Relaxed point defects in Ga7AlP8 (F-43m)

Each is one defect in a periodic cell, named by the atoms that it adds and removes. Nearby atoms may have rearranged, and its site needn't be the most stable one. Unless it was free, the lattice is the bulk crystal's, which may come from another functional.

Sn in place of one Ga atom (Al4Ga27P32Sn, atomic moments summing to 0.4 μB), relaxed in HSE06:
64
Lattice="0 10.912 0 -10.912 0 0 0 0 10.912" pbc="T T T"
P -1.456 1.268 1.217
P -9.531 4.11 1.344
P -6.804 1.371 1.352
P -4.076 4.101 1.353
P -6.818 6.816 1.355
P -1.357 6.835 1.353
P -4.11 9.532 1.359
P -9.535 9.559 1.352
Ga -5.442 2.734 2.719
Ga -8.172 5.468 2.736
Ga -2.756 5.519 2.713
Ga -10.903 8.194 2.718
Ga -5.467 8.168 2.734
Ga -8.121 10.884 2.711
Ga -2.749 10.889 2.719
Sn -0.085 2.638 2.817
P -4.075 1.373 4.081
P -6.803 4.101 4.083
P -9.537 6.834 4.086
P -4.105 6.831 4.1
P -6.799 9.539 4.094
P -1.353 9.561 4.08
P -9.401 1.26 4.193
P -1.457 4.239 4.187
Ga -5.446 0.009 5.444
Ga -2.718 8.188 5.442
Ga -8.12 2.742 5.482
Ga -2.749 2.736 5.477
Ga -10.894 5.516 5.485
Al -5.457 5.461 5.462
Ga -8.177 8.193 5.457
Al 0.001 10.889 5.476
P -6.797 1.36 6.827
P -1.353 1.375 6.805
P -9.535 4.102 6.806
P -4.111 4.096 6.833
P -6.817 6.826 6.819
P -1.365 6.839 6.828
P -9.55 9.533 6.833
P -4.077 9.559 6.807
Ga -2.717 0.012 8.178
Ga -10.903 2.736 8.171
Ga -5.466 2.721 8.199
Ga -8.177 5.464 8.186
Ga -2.731 5.464 8.175
Ga -5.444 8.193 8.172
Ga -0.002 8.166 8.2
Ga -8.176 10.909 8.173
P -9.537 1.368 9.531
P -4.105 1.353 9.535
P -6.819 4.099 9.55
P -1.357 4.101 9.531
P -4.09 6.824 9.543
P -6.816 9.547 9.54
P -1.365 9.538 9.528
P -9.543 6.81 9.557
Ga -2.756 2.741 10.847
Ga -8.173 2.718 10.898
Ga -5.453 5.461 10.905
Al -0.015 5.462 10.903
Ga -8.176 8.18 10.903
Ga -2.731 8.19 10.903
Ga -10.894 10.882 10.85
Al -5.457 10.904 10.906

Sn in place of one Ga atom (Al4Ga27P32Sn, charge -1), loosely relaxed in HSE06:
64
Lattice="0 10.912 0 -10.912 0 0 0 0 10.912" pbc="T T T"
Ga -5.469 5.466 -0.001
Ga -8.254 2.758 0.065
Al -10.899 5.393 0.071
P -1.49 1.247 1.109
P -6.795 1.397 1.335
P -1.345 6.848 1.34
P -9.529 9.578 1.349
P -4.069 4.117 1.35
P -6.858 6.788 1.372
P -4.14 9.521 1.353
P -9.697 3.951 1.515
Ga -5.436 2.749 2.718
Ga -8.253 5.401 2.707
Ga -2.757 5.559 2.709
Ga -5.489 8.149 2.73
Ga -10.901 8.21 2.715
Ga -8.073 10.887 2.7
Ga -2.743 10.907 2.664
Sn -0.344 2.356 3.11
P -4.046 1.399 4.066
P -6.793 4.133 4.071
P -9.529 6.849 4.076
P -4.112 6.854 4.1
P -6.778 9.537 4.092
P -1.341 9.601 4.058
P -9.241 1.225 4.244
P -1.491 4.358 4.221
Al -10.876 0.032 5.435
Ga -5.43 0.039 5.429
Ga -2.698 8.216 5.424
Ga -8.07 2.767 5.493
Ga -2.745 2.801 5.47
Al -5.458 5.483 5.467
Ga -10.895 5.562 5.491
Ga -8.182 8.214 5.459
P -6.779 1.373 6.845
P -1.339 1.411 6.777
P -9.532 4.117 6.796
P -6.828 6.84 6.826
P -1.367 6.867 6.844
P -9.569 9.539 6.838
P -4.068 9.577 6.8
P -4.138 4.113 6.859
Ga -8.183 0.005 8.165
Ga -2.698 0.043 8.159
Ga -5.487 2.735 8.231
Ga -10.899 2.753 8.169
Ga -8.185 5.468 8.201
Ga -2.737 5.48 8.177
Ga -10.907 8.163 8.221
Ga -5.445 8.21 8.167
P -9.529 1.389 9.529
P -4.109 1.366 9.525
P -1.348 4.127 9.528
P -4.101 6.836 9.546
P -1.37 9.54 9.514
P -6.826 9.553 9.539
P -6.858 4.093 9.589
P -9.563 6.784 9.593
Ga -2.757 2.758 10.819
Ga -10.894 10.887 10.82
Al -5.459 0.002 10.896
Ga -8.184 8.176 10.907
Ga -2.735 8.203 10.902

Ge in place of one Ga atom (Al4Ga27GeP32, charge -1), relaxed in r2SCAN:
64
Lattice="0 10.912 0 -10.912 0 0 0 0 10.912" pbc="T T T"
Ga -8.235 2.678 0.011
Ga -5.488 5.423 0.018
Ge -0.197 10.716 0.193
P -1.339 6.857 1.335
P -4.055 9.572 1.334
P -6.799 1.374 1.361
P -1.425 1.538 1.419
P -9.539 4.114 1.361
P -4.096 4.118 1.368
P -6.794 6.816 1.367
P -9.374 9.487 1.419
Ga -8.121 0.002 2.744
Ga -2.725 0.055 2.719
Ga -5.443 2.74 2.731
Ga -10.91 2.791 2.743
Ga -8.171 5.469 2.731
Ga -2.703 5.486 2.701
Ga -10.857 8.188 2.719
Ga -5.425 8.209 2.701
P -1.339 9.573 4.049
P -9.538 1.375 4.07
P -4.12 1.359 4.116
P -6.821 4.09 4.097
P -1.37 4.117 4.094
P -9.553 6.792 4.115
P -4.079 6.832 4.079
P -6.796 9.54 4.094
Al -10.902 0.01 5.437
Ga -2.738 2.742 5.439
Al -5.45 5.462 5.443
Ga -8.171 8.174 5.439
Ga -2.703 8.211 5.424
Ga -8.186 2.725 5.468
Ga -0.022 5.425 5.486
Ga -5.488 10.89 5.485
P -1.365 1.375 6.791
P -9.561 4.057 6.85
P -4.104 4.093 6.816
P -6.82 6.808 6.816
P -1.372 6.816 6.793
P -9.538 9.546 6.792
P -4.097 9.542 6.794
P -6.854 1.35 6.85
Ga -2.746 0.004 8.116
Ga -10.909 8.165 8.117
Ga -5.472 2.726 8.181
Ga -0.018 2.677 8.231
Ga -8.187 5.44 8.181
Ga -2.738 5.469 8.167
Ga -5.444 8.175 8.167
Ga -8.235 10.894 8.231
P -1.423 9.489 9.371
P -4.075 1.375 9.532
P -1.367 4.115 9.535
P -9.537 6.838 9.533
P -4.12 6.793 9.549
P -6.796 9.547 9.535
P -6.854 4.059 9.556
P -9.66 1.252 9.655
Al -5.442 0.012 10.898
Ga -2.749 2.791 10.905
Al -10.902 5.47 10.897
Ga -8.12 8.163 10.905
Ga -2.723 8.188 10.853

Ge in place of one Ga atom (Al8Ga55GeP64, charge +1), relaxed in r2SCAN:
128
Lattice="-10.912 0 10.912 0 10.912 10.912 -10.912 10.912 0" pbc="T T T"
P -1.361 1.359 1.36
P -4.087 4.084 1.365
P -6.824 6.822 1.368
P -9.551 9.549 1.365
P -4.088 1.365 4.088
P -6.817 4.091 4.097
P -1.365 4.084 4.086
P -9.543 6.821 4.09
P -4.089 6.819 4.09
P -12.274 9.549 4.105
P -6.824 9.543 4.089
P -9.544 12.278 4.101
Al -5.456 5.46 5.455
Ga -8.186 8.183 5.464
Al -10.912 10.917 5.468
Ga -13.64 13.638 5.461
P -6.827 1.363 6.827
P -9.548 4.084 6.827
P -4.098 4.092 6.817
P -12.273 6.823 6.823
P -6.822 6.816 6.822
P -1.367 6.822 6.825
P -9.55 9.548 6.818
P -4.089 9.543 6.825
P -15.002 9.55 6.823
P -12.279 12.277 6.823
P -6.823 12.271 6.824
P -9.553 15.001 6.823
Ga -8.186 5.456 8.187
Ga -10.91 8.187 8.187
Ga -5.463 8.183 8.187
Ga -13.637 10.91 8.189
Ga -8.188 10.907 8.188
Ga -16.364 13.637 8.185
Ga -10.914 13.636 8.189
Ga -13.64 16.358 8.185
Ga -8.179 16.36 8.18
P -12.277 4.106 9.55
P -6.827 4.084 9.549
P -9.545 6.822 9.545
P -4.089 6.822 9.544
P -6.819 9.547 9.55
P -15.001 12.278 9.545
P -9.549 12.274 9.549
P -4.101 12.278 9.545
P -9.546 17.725 9.547
P -9.552 1.361 9.551
P -15.002 6.822 9.551
P -17.719 9.547 9.552
P -12.275 9.547 9.55
P -1.363 9.55 9.55
P -12.276 15.004 9.55
P -6.823 15.001 9.552
Al -10.913 5.473 10.911
Ga -13.638 8.187 10.914
Ga -8.187 8.187 10.912
Al -16.357 10.917 10.912
Ga -10.912 10.911 10.912
Al -5.469 10.918 10.911
Ga -13.636 13.635 10.912
Ga -8.189 13.636 10.914
Ga -19.087 13.65 10.945
Ga -16.369 16.366 10.918
Al -10.912 16.361 10.911
Ga -13.655 19.082 10.941
Ge -10.911 21.82 10.912
P -9.55 4.107 12.275
P -12.279 6.821 12.279
P -6.822 6.822 12.274
P -15.007 9.548 12.275
P -9.55 9.548 12.275
P -4.106 9.55 12.272
P -17.722 12.277 12.281
P -12.276 12.274 12.276
P -6.823 12.277 12.279
P -15.001 15.001 12.273
P -9.55 15.005 12.275
P -12.278 17.723 12.278
Ga -13.638 5.456 13.638
Ga -16.362 8.183 13.638
Ga -10.914 8.187 13.638
Ga -13.637 10.907 13.637
Ga -8.188 10.911 13.637
Ga -16.361 13.647 13.648
Ga -10.91 13.636 13.636
Ga -5.461 13.637 13.64
Ga -21.793 13.65 13.65
Ga -19.089 16.373 13.647
Ga -13.647 16.36 13.647
Ga -8.184 16.358 13.64
Ga -16.373 19.09 13.645
Ga -19.083 10.939 13.654
Ga -10.941 19.081 13.656
Ga -13.653 21.792 13.653
P -9.551 6.822 15.002
P -12.276 9.547 15.006
P -6.822 9.55 15.001
P -15.001 12.272 15.001
P -9.545 12.278 15.001
P -17.73 15.005 15.009
P -12.273 15.001 15.001
P -15.003 17.733 15.003
Ga -13.638 8.183 16.364
Ga -16.368 10.917 16.369
Al -10.913 10.918 16.355
Ga -19.09 13.646 16.376
Ga -13.648 13.648 16.361
Ga -8.184 13.637 16.365
Ga -21.819 16.366 16.368
Al -16.369 16.375 16.368
Ga -10.918 16.366 16.369
Ga -19.091 19.09 16.362
Ga -13.646 19.09 16.374
Ga -16.369 21.818 16.369
P -9.552 9.549 17.718
P -12.281 12.277 17.721
P -15.009 15.007 17.728
P -17.735 17.732 17.734
Ga -13.653 10.939 19.084
Ga -16.375 13.646 19.089
Ga -10.946 13.651 19.086
Ga -13.648 16.373 19.088
Ga -21.796 19.084 19.083
Ga -16.362 19.09 19.091
Ga -19.086 21.79 19.085
Ga -13.65 13.65 21.794
Ga -16.368 16.366 21.82
Ga -19.082 19.083 21.797

Ge in place of one Ga atom (Al8Ga55GeP64, atomic moments summing to 0.5 μB), relaxed in r2SCAN:
128
Lattice="-10.912 0 10.912 0 10.912 10.912 -10.912 10.912 0" pbc="T T T"
Ga -2.741 2.735 0.008
P -1.43 1.392 1.439
P -4.099 4.099 1.367
P -6.825 6.824 1.365
P -9.545 9.532 1.362
Ga -5.46 2.729 2.732
Ga -8.184 5.453 2.73
Ga -2.728 5.457 2.729
Ga -10.915 13.649 2.745
P -4.102 1.367 4.103
P -6.821 4.094 4.098
P -1.366 4.099 4.099
P -9.55 6.824 4.088
P -4.092 6.822 4.092
P -12.278 9.548 4.099
P -6.825 9.549 4.088
P -9.55 12.276 4.094
Ga -5.458 0.008 5.456
Ga -2.731 2.729 5.459
Ga -10.912 5.459 5.457
Al -5.458 5.461 5.457
Ga -13.641 8.181 5.458
Ga -8.185 8.184 5.458
Ga -2.727 8.185 5.457
Al -10.915 10.915 5.459
Ga -5.456 10.911 5.454
Ga -8.183 13.64 5.457
P -6.812 1.363 6.813
P -9.548 4.096 6.818
P -4.098 4.094 6.82
P -12.277 6.818 6.824
P -6.824 6.819 6.823
P -1.365 6.821 6.822
P -15.005 9.548 6.817
P -4.092 9.548 6.823
P -9.55 9.55 6.818
P -12.277 12.277 6.821
P -6.818 12.275 6.819
P -9.55 15.006 6.817
Ga -10.907 2.729 8.177
Ga -8.188 5.456 8.19
Ga -16.362 8.18 8.18
Ga -10.911 8.185 8.184
Ga -5.459 8.184 8.186
Ga -13.64 10.91 8.182
Ga -8.183 10.91 8.183
Ga -16.368 13.636 8.186
Ga -10.911 13.64 8.183
Ga -5.454 13.639 8.185
Ga -13.641 16.364 8.184
Ga -8.18 16.363 8.181
P -9.48 1.379 9.493
P -6.816 4.096 9.549
P -14.999 6.816 9.546
P -4.092 6.82 9.548
P -17.722 9.546 9.544
P -12.277 9.548 9.549
P -1.376 9.51 9.533
P -15.002 12.274 9.549
P -9.547 12.276 9.547
P -12.275 15.004 9.549
P -6.816 15.005 9.549
P -9.546 17.724 9.546
P -12.27 4.081 9.555
P -9.551 6.822 9.552
P -6.819 9.55 9.551
P -4.09 12.274 9.552
Ge -10.929 0.039 10.905
Ga -16.369 5.462 10.914
Al -10.913 5.456 10.914
Ga -5.458 5.459 10.911
Ga -13.641 8.182 10.913
Ga -8.183 8.185 10.913
Al -16.366 10.913 10.911
Ga -10.911 10.912 10.912
Al -5.458 10.914 10.915
Ga -19.082 13.645 10.912
Ga -13.639 13.639 10.912
Ga -8.182 13.64 10.912
Al -10.912 16.365 10.912
Ga -13.647 19.085 10.924
P -9.552 4.084 12.271
P -12.276 6.82 12.277
P -6.823 6.819 12.278
P -15.005 9.549 12.274
P -9.549 9.548 12.277
P -4.095 9.548 12.278
P -17.729 12.276 12.275
P -12.277 12.274 12.277
P -6.82 12.277 12.278
P -15.005 15.005 12.275
P -9.548 15.004 12.274
P -12.277 17.725 12.277
Ga -16.368 8.185 13.639
Ga -10.912 8.183 13.642
Ga -19.099 10.921 13.637
Ga -13.64 10.909 13.641
Ga -8.182 10.909 13.64
Ga -16.366 13.642 13.641
Ga -10.911 13.639 13.639
Ga -19.096 16.361 13.638
Ga -13.641 16.365 13.642
Ga -16.368 19.094 13.641
Ga -10.927 19.095 13.641
Ga -13.668 21.817 13.671
P -9.545 6.817 15
P -12.274 9.548 15.006
P -6.817 9.547 15.004
P -15.004 12.276 15.005
P -9.548 12.273 15.003
P -17.73 15.002 15.006
P -12.274 15.003 15.005
P -15.004 17.73 15.005
Ga -10.914 5.462 16.367
Al -10.911 10.912 16.367
Ga -13.639 13.64 16.369
Ga -8.186 13.635 16.369
Al -16.367 16.369 16.368
Ga -19.091 19.092 16.363
P -9.544 9.547 17.724
P -12.273 12.275 17.734
P -15.005 15.002 17.731
P -17.73 17.73 17.731
Ga -13.64 10.915 19.096
Ga -13.637 16.358 19.098
Ga -21.808 19.086 19.087
Ga -19.067 21.812 19.071
Ga -19.091 19.092 21.808

Ge in place of one Ga atom (Al4Ga27GeP32, atomic moments summing to 0.4 μB), relaxed in HSE06:
64
Lattice="0 10.912 0 -10.912 0 0 0 0 10.912" pbc="T T T"
Ga -8.196 2.716 0.014
Ga -5.469 5.443 0.007
Ge -0.062 10.851 0.057
P -6.81 1.367 1.36
P -1.386 1.436 1.382
P -9.546 4.103 1.36
P -4.095 4.099 1.365
P -6.813 6.817 1.365
P -1.358 6.83 1.353
P -9.477 9.527 1.381
P -4.082 9.554 1.353
Ga -8.155 0.009 2.738
Ga -2.73 0.01 2.726
Ga -5.451 2.732 2.728
Ga -10.903 2.757 2.738
Ga -8.18 5.461 2.728
Ga -2.724 5.463 2.72
Ga -10.902 8.182 2.726
Ga -5.449 8.188 2.72
P -9.549 1.363 4.085
P -4.101 1.36 4.097
P -6.822 4.09 4.093
P -1.369 4.099 4.09
P -9.552 6.811 4.096
P -4.094 6.818 4.09
P -6.813 9.543 4.09
P -1.358 9.554 4.077
Al 0 0 5.448
Ga -2.733 2.732 5.447
Ga -8.18 8.179 5.447
Ga -2.724 8.188 5.445
Ga -8.186 2.726 5.457
Ga -0.011 5.442 5.465
Al -5.459 5.454 5.454
Ga -5.47 10.901 5.465
P -6.834 1.361 6.83
P -1.365 1.366 6.805
P -9.551 4.078 6.83
P -4.097 4.09 6.817
P -6.822 6.815 6.818
P -1.369 6.817 6.808
P -9.546 9.547 6.805
P -4.095 9.543 6.809
Ga -2.742 0.009 8.151
Ga -5.461 2.726 8.182
Ga -0.018 2.716 8.192
Ga -8.186 5.451 8.182
Ga -2.733 5.461 8.176
Ga -10.903 8.17 8.15
Ga -5.451 8.179 8.176
Ga -8.196 10.894 8.192
P -4.089 1.363 9.545
P -6.834 4.078 9.547
P -1.365 4.103 9.541
P -9.549 6.824 9.545
P -4.101 6.812 9.547
P -6.81 9.547 9.541
P -1.385 9.527 9.473
P -9.587 1.324 9.583
Al -5.452 0 10.908
Ga -2.742 2.758 10.899
Al 0 5.46 10.908
Ga -8.155 8.17 10.9
Ga -2.73 8.182 10.898

Ge in place of one Ga atom (Al4Ga27GeP32, charge -1), relaxed in HSE06:
64
Lattice="0 10.912 0 -10.912 0 0 0 0 10.912" pbc="T T T"
Ga -8.242 2.669 0.006
Ga -5.491 5.421 0.002
Ge -0.201 10.71 0.199
P -1.347 6.861 1.341
P -4.052 9.567 1.343
P -6.794 1.372 1.351
P -1.424 1.55 1.418
P -9.54 4.116 1.351
P -4.107 4.118 1.362
P -6.796 6.805 1.362
P -9.363 9.488 1.419
Ga -8.116 0.004 2.741
Ga -2.717 0.06 2.715
Ga -5.447 2.736 2.73
Ga -10.908 2.795 2.742
Ga -8.177 5.465 2.73
Ga -2.708 5.476 2.703
Ga -10.853 8.193 2.715
Ga -5.436 8.204 2.702
P -1.346 9.565 4.05
P -9.539 1.372 4.069
P -4.117 1.358 4.112
P -6.818 4.094 4.097
P -1.367 4.117 4.1
P -9.554 6.795 4.113
P -4.083 6.83 4.076
P -6.793 9.547 4.1
Al -10.905 0.007 5.431
Ga -2.734 2.735 5.441
Al -5.449 5.463 5.446
Ga -8.176 8.179 5.441
Ga -2.708 8.202 5.431
Ga -8.188 2.726 5.463
Ga -0.006 5.42 5.486
Ga -5.492 10.907 5.488
P -1.357 1.372 6.794
P -4.1 4.092 6.813
P -6.819 6.813 6.814
P -1.364 6.806 6.79
P -4.105 9.546 6.789
P -9.539 9.556 6.793
P -6.862 1.358 6.857
P -9.555 4.052 6.859
Ga -2.748 0.004 8.114
Ga -10.908 8.166 8.114
Ga -5.468 2.726 8.183
Ga -0.008 2.67 8.237
Ga -8.185 5.445 8.184
Ga -2.734 5.466 8.17
Ga -5.445 8.178 8.171
Ga -8.243 10.905 8.237
P -1.422 9.491 9.361
P -4.074 1.374 9.537
P -1.357 4.115 9.533
P -9.539 6.838 9.536
P -4.116 6.795 9.549
P -6.799 9.554 9.532
P -6.861 4.05 9.553
P -9.673 1.24 9.669
Ga -2.72 8.195 10.848
Al -5.435 0.004 10.899
Ga -2.747 2.797 10.904
Al -10.907 5.477 10.9
Ga -8.116 8.164 10.904

Ta in place of one Al atom (Al3Ga28P32Ta, atomic moments summing to 1.3 μB), loosely relaxed in r2SCAN:
64
Lattice="0 10.912 0 -10.912 0 0 0 0 10.912" pbc="T T T"
Al -0.001 5.458 0
Al -5.451 10.907 0
P -6.822 1.352 1.346
P -9.556 4.086 1.346
P -1.359 1.364 1.359
P -4.085 4.089 1.357
P -6.818 6.822 1.358
P -1.353 6.829 1.352
P -9.544 9.548 1.359
P -4.078 9.556 1.351
Ga -8.181 0.001 2.722
Ga -2.721 0.002 2.721
Ga -10.906 2.727 2.721
Ga -5.448 2.704 2.702
Ga -8.204 5.459 2.702
Ga -2.702 5.453 2.702
Ga -10.905 8.186 2.721
Ga -5.454 8.207 2.702
P -6.861 4.048 4.045
P -9.559 1.349 4.083
P -4.088 1.357 4.087
P -1.357 4.089 4.084
P -9.551 6.82 4.087
P -4.054 6.855 4.054
P -6.819 9.551 4.085
P -1.352 9.556 4.078
Ga -2.702 2.704 5.447
Ga -8.204 8.206 5.447
Ga -8.208 2.701 5.454
Ta -5.465 5.445 5.464
Ga -10.91 5.455 5.451
Ga -2.702 8.207 5.454
Ga -5.452 10.91 5.451
Al -0.001 10.907 5.451
P -6.817 1.36 6.817
P -1.347 1.352 6.822
P -9.549 4.09 6.818
P -1.358 6.822 6.817
P -9.555 9.561 6.823
P -4.086 9.552 6.818
P -4.045 4.048 6.859
P -6.862 6.864 6.861
Ga -8.181 0.005 8.181
Ga -2.722 0.001 8.181
Ga -10.904 2.726 8.181
Ga -5.454 2.702 8.207
Ga -8.208 5.453 8.207
Ga -2.703 5.46 8.203
Ga -10.907 8.185 8.18
Ga -5.448 8.205 8.203
P -9.547 1.361 9.546
P -6.818 4.09 9.549
P -1.36 9.548 9.544
P -4.083 1.35 9.558
P -1.347 4.085 9.555
P -9.558 6.825 9.558
P -4.088 6.82 9.55
P -6.823 9.561 9.554
Ga -8.182 2.726 10.903
Ga -2.722 2.727 10.906
Ga -5.452 5.456 10.91
Ga -8.18 8.185 10.907
Ga -2.722 8.186 10.904
Ga -10.909 10.911 10.908

Ta in place of one Al atom (Al3Ga28P32Ta, charge -2), loosely relaxed in r2SCAN:
64
Lattice="0 10.912 0 -10.912 0 0 0 0 10.912" pbc="T T T"
Ga -5.457 5.451 0.008
P -6.813 1.35 1.338
P -9.557 4.095 1.339
P -1.343 6.825 1.341
P -4.083 9.565 1.342
P -1.362 1.364 1.362
P -4.096 4.078 1.368
P -6.827 6.814 1.37
P -9.543 9.545 1.361
Ga -8.173 0 2.723
Ga -2.732 0.005 2.732
Ga -10.908 2.736 2.723
Ga -5.485 2.707 2.745
Ga -8.199 5.424 2.746
Ga -2.702 5.45 2.702
Ga -10.903 8.175 2.732
Ga -5.457 8.207 2.704
P -4.029 6.877 4.026
P -4.094 1.35 4.094
P -9.548 1.36 4.073
P -6.813 4.094 4.104
P -1.368 4.078 4.094
P -9.558 6.815 4.094
P -6.831 9.542 4.094
P -1.343 9.564 4.083
Al -10.9 0.008 5.446
Ga -8.186 2.722 5.436
Ta -5.421 5.491 5.423
Ga -2.744 2.706 5.484
Ga -0.009 5.451 5.456
Ga -8.201 8.165 5.484
Ga -2.706 8.205 5.456
Ga -5.457 10.899 5.456
P -1.338 1.348 6.814
P -6.818 1.358 6.816
P -9.549 4.089 6.817
P -4.103 4.092 6.813
P -6.818 6.807 6.815
P -1.367 6.815 6.826
P -4.094 9.542 6.829
P -9.559 9.571 6.813
Ga -8.181 0.002 8.181
Ga -2.725 0.001 8.174
Ga -10.906 2.727 8.182
Ga -5.438 2.722 8.184
Ga -2.745 5.426 8.195
Ga -8.187 5.47 8.185
Ga -10.908 8.183 8.171
Ga -5.484 8.165 8.197
P -9.546 1.361 9.545
P -4.074 1.362 9.549
P -6.818 4.089 9.548
P -9.547 6.835 9.549
P -1.362 9.545 9.542
P -1.341 4.097 9.556
P -4.094 6.814 9.556
P -6.812 9.569 9.557
Al -5.448 0.008 10.899
Ga -8.182 2.726 10.904
Ga -2.724 2.737 10.909
Al -10.899 5.46 10.899
Ga -8.17 8.183 10.909
Ga -2.733 8.175 10.901
Ga -10.909 10.91 10.908

Ta in place of one Al atom (Al3Ga28P32Ta, charge -4), loosely relaxed in r2SCAN:
64
Lattice="0 10.912 0 -10.912 0 0 0 0 10.912" pbc="T T T"
Ga -2.73 2.711 0.007
Ga -2.76 8.15 0.035
Ga -8.197 8.177 0.005
Ga -0.014 10.893 0.014
P -6.823 1.34 1.339
P -9.568 4.084 1.34
P -1.385 1.336 1.384
P -4.116 4.041 1.352
P -6.868 6.794 1.353
P -1.357 6.771 1.357
P -9.569 9.524 1.384
P -4.139 9.55 1.359
Ga -0.007 2.711 2.728
Ga -2.729 5.332 2.729
Ga -5.575 8.176 2.733
Ga -8.196 10.903 2.729
Ga -5.527 2.729 2.776
Ga -8.178 5.381 2.776
Ga -0.034 8.149 2.759
Ga -2.76 10.873 2.761
P -3.799 7.105 3.799
P -9.533 1.376 4.069
P -4.101 1.357 4.1
P -1.351 4.041 4.114
P -9.55 6.809 4.099
P -1.359 9.549 4.139
P -6.869 9.556 4.114
P -6.713 4.196 4.181
Ta -5.167 5.738 5.169
Al -10.888 0.022 5.445
Ga -8.137 2.771 5.405
Ga -2.776 2.729 5.526
Ga -10.909 5.444 5.464
Ga -8.179 8.131 5.527
Ga -5.466 10.909 5.465
Ga -2.733 8.176 5.574
P -4.181 4.194 6.713
P -6.713 6.725 6.711
P -1.34 1.341 6.825
P -6.822 1.375 6.821
P -9.533 4.086 6.821
P -9.569 9.568 6.823
P -1.352 6.794 6.866
P -4.115 9.556 6.867
Ga -5.408 2.771 8.136
Ga -8.137 5.5 8.136
Ga -8.186 0.002 8.185
Ga -10.905 2.723 8.186
Ga -2.776 5.382 8.177
Ga -5.528 8.131 8.177
Ga -0.006 8.179 8.196
Ga -2.73 10.903 8.196
P -4.07 1.377 9.532
P -6.822 4.085 9.533
P -9.533 6.837 9.531
P -9.559 1.348 9.559
P -1.342 4.084 9.568
P -4.099 6.81 9.55
P -1.385 9.524 9.57
P -6.824 9.566 9.568
Al -5.446 0.02 10.886
Ga -8.186 2.722 10.904
Ga -5.466 5.444 10.909
Al -10.888 5.461 10.886

Ta in place of one Al atom (Al3Ga28P32Ta, charge -3, atomic moments summing to 0.5 μB), loosely relaxed in r2SCAN:
64
Lattice="0 10.912 0 -10.912 0 0 0 0 10.912" pbc="T T T"
Ga -2.718 2.73 0.003
Ga -2.763 8.155 0.007
Ga -0.007 10.899 0
P -1.343 6.826 1.344
P -1.376 1.35 1.373
P -6.812 1.361 1.353
P -9.566 4.099 1.351
P -4.094 4.081 1.372
P -6.838 6.805 1.356
P -9.545 9.535 1.367
P -4.105 9.554 1.354
Ga -0.02 2.726 2.735
Ga -2.686 5.44 2.706
Ga -10.903 8.164 2.748
Ga -5.504 8.201 2.706
Ga -8.182 10.905 2.735
Ga -2.753 10.902 2.746
Ga -5.491 2.734 2.767
Ga -8.17 5.405 2.757
P -3.956 6.964 3.939
P -9.581 1.339 4.06
P -4.088 1.371 4.102
P -1.372 4.077 4.111
P -9.53 6.816 4.098
P -6.838 9.547 4.11
P -1.35 9.557 4.088
P -6.802 4.101 4.155
Ta -5.341 5.588 5.29
Al -0.003 0.001 5.449
Ga -8.179 2.709 5.417
Ga -5.455 0.006 5.462
Ga -2.77 2.748 5.533
Ga -10.899 5.452 5.46
Ga -8.174 8.156 5.526
Ga -2.692 8.189 5.481
P -6.81 1.381 6.823
P -1.336 1.36 6.813
P -9.514 4.095 6.813
P -4.21 4.139 6.771
P -6.777 6.752 6.795
P -1.363 6.799 6.837
P -4.088 9.543 6.829
P -9.57 9.572 6.817
Ga -2.772 5.384 8.145
Ga -8.178 0.007 8.174
Ga -2.718 0.001 8.181
Ga -10.891 2.738 8.177
Ga -5.397 2.724 8.181
Ga -8.165 5.492 8.183
Ga -5.485 8.145 8.163
Ga -0.011 8.175 8.183
P -9.545 1.362 9.549
P -6.812 4.082 9.526
P -1.342 4.101 9.548
P -4.093 6.799 9.526
P -6.809 9.56 9.545
P -4.06 1.337 9.575
P -9.569 6.836 9.556
P -1.385 9.526 9.555
Al -5.454 0 10.911
Ga -8.181 2.739 10.911
Ga -5.457 5.448 10.901
Al -10.908 5.457 10.905
Ga -8.181 8.173 10.904

Ta in place of one Al atom (Al3Ga28P32Ta, charge -1, atomic moments summing to 0.7 μB), loosely relaxed in r2SCAN:
64
Lattice="0 10.912 0 -10.912 0 0 0 0 10.912" pbc="T T T"
Ga -8.181 2.727 0.005
Ga -5.451 5.456 0.003
Ga -10.91 10.909 0
P -1.345 6.823 1.346
P -4.085 9.564 1.345
P -6.816 1.349 1.354
P -1.364 1.368 1.358
P -9.559 4.092 1.353
P -4.086 4.089 1.364
P -6.819 6.821 1.365
P -9.539 9.543 1.358
Ga -2.724 0.004 2.725
Ga -5.45 2.703 2.721
Ga -0.003 2.731 2.729
Ga -8.205 5.456 2.722
Ga -2.695 5.451 2.71
Ga -10.905 8.184 2.725
Ga -5.458 8.215 2.708
Ga -8.177 10.905 2.73
P -4.047 6.863 4.035
P -9.565 1.344 4.075
P -4.088 1.35 4.09
P -6.853 4.052 4.057
P -1.368 4.077 4.098
P -9.559 6.82 4.089
P -6.832 9.539 4.099
P -1.348 9.56 4.08
Ga -8.207 2.703 5.436
Ta -5.458 5.455 5.419
Ga -2.733 2.706 5.492
Ga -0.004 5.451 5.452
Ga -8.204 8.175 5.491
Ga -2.706 8.202 5.451
Al -10.911 10.909 5.452
Ga -5.456 10.904 5.452
P -1.334 1.348 6.822
P -6.818 1.362 6.813
P -9.546 4.09 6.814
P -4.086 4.094 6.839
P -6.815 6.826 6.843
P -1.358 6.822 6.821
P -9.56 9.574 6.822
P -4.085 9.551 6.821
Ga -8.183 0.012 8.18
Ga -2.717 0.003 8.177
Ga -10.896 2.725 8.181
Ga -5.451 2.723 8.189
Ga -2.719 5.446 8.192
Ga -8.185 5.458 8.19
Ga -10.905 8.191 8.176
Ga -5.459 8.19 8.194
P -4.082 1.361 9.541
P -1.34 4.09 9.549
P -9.547 6.827 9.542
P -4.091 6.815 9.545
P -1.364 9.544 9.547
P -6.818 9.568 9.548
P -9.545 1.362 9.554
P -6.819 4.089 9.555
Al -5.449 0.008 10.902
Ga -2.724 2.735 10.901
Al -10.9 5.459 10.902
Ga -8.173 8.183 10.901
Ga -2.731 8.177 10.908
